Relaxed crystal structures

ScTi(BO3)2 (P-1), relaxed in HSE06:
{"group": "P-1", "cell": {"a": 5.737, "b": 5.733, "c": 5.759, "alpha": 48.11, "beta": 48.4, "gamma": 48.67}, "sites": [["Sc", "1a", 0, 0, 0], ["Ti", "1h", 0.5, 0.5, 0.5], ["B", "2i", 0.2471, 0.2485, 0.2484], ["O", "2i", 0.5346, 0.9528, 0.258], ["O", "2i", 0.255, 0.5388, 0.9527], ["O", "2i", 0.9554, 0.2532, 0.5387]]}

ScTi(BO3)2 (P21/c), relaxed in HSE06:
{"group": "P2_1/c", "cell": {"a": 7.375, "b": 4.726, "c": 5.757, "beta": 104.7}, "sites": [["Sc", "2a", 0, 0, 0], ["Ti", "2b", 0.5, 0, 0], ["B", "4e", 0.2557, 0.0009, 0.502], ["O", "4e", 0.2566, 0.7093, 0.5002], ["O", "4e", 0.107, 0.1428, 0.3566], ["O", "4e", 0.3998, 0.1484, 0.6499]]}

ScTi(BO3)2 (P2/c), relaxed in HSE06:
{"group": "P2/c", "cell": {"a": 5.73, "b": 4.683, "c": 7.478, "beta": 104.54}, "sites": [["Sc", "2a", 0, 0, 0], ["Ti", "2b", 0.5, 0.5, 0], ["B", "2f", 0.5, 1.004, 0.25], ["B", "2e", 0, 0.5027, 0.25], ["O", "2f", 0.5, 0.7113, 0.25], ["O", "2e", 0, 0.7951, 0.25], ["O", "4g", 0.3595, 0.154, 0.1032], ["O", "4g", 0.852, 0.3573, 0.1058]]}

ScTiO3 (Cc), relaxed in HSE06:
{"group": "Cc", "cell": {"a": 9.152, "b": 5.203, "c": 5.525, "beta": 122.08}, "sites": [["Sc", "4a", 0.1448, 0.2487, 0.4344], ["Ti", "4a", 0.3582, 0.2488, 0.0577], ["O", "4a", 0.2648, 0.5411, 0.7652], ["O", "4a", 0.4029, 0.0832, 0.7474], ["O", "4a", 0.1035, 0.1079, 0.7593]]}

ScTiO2(BO3) (Cc), relaxed in HSE06:
{"group": "Cc", "cell": {"a": 14.244, "b": 4.704, "c": 5.606, "beta": 120.43}, "sites": [["Sc", "4a", 0.145, 0.2604, 0.75], ["Ti", "4a", 0.3463, 0.2303, 0.6896], ["B", "4a", -0.0036, 0.2413, -0.0244], ["O", "4a", -0.0052, 0.5337, -0.0414], ["O", "4a", 0.0841, 0.8996, 0.4958], ["O", "4a", 0.2166, 0.5913, 0.0297], ["O", "4a", 0.301, 0.9324, 0.4357], ["O", "4a", 0.4136, 0.5907, -0.0221]]}

ScTiO2(BO3) (Cc), relaxed in r2SCAN:
{"group": "Cc", "cell": {"a": 14.291, "b": 4.712, "c": 5.607, "beta": 120.56}, "sites": [["Sc", "4a", 0.145, 0.2597, 0.75], ["Ti", "4a", 0.3466, 0.2324, 0.693], ["B", "4a", -0.0036, 0.242, -0.024], ["O", "4a", -0.0051, 0.5345, -0.0399], ["O", "4a", 0.0841, 0.8991, 0.4958], ["O", "4a", 0.2157, 0.5909, 0.0281], ["O", "4a", 0.3015, 0.9313, 0.4381], ["O", "4a", 0.4136, 0.5906, -0.0231]]}

ScTiSbO6 (P42nm), relaxed in HSE06:
{"group": "P4_2nm", "cell": {"a": 4.681, "c": 9.245}, "sites": [["Sb", "2a", 0, 0, 0], ["Sc", "2a", 0, 0, 0.3332], ["Ti", "2a", 0, 0, 0.6623], ["O", "4c", 0.3016, 0.3016, 0.0106], ["O", "4c", 0.3149, 0.3149, 0.3329], ["O", "4c", 0.2988, 0.2988, 0.6574]]}
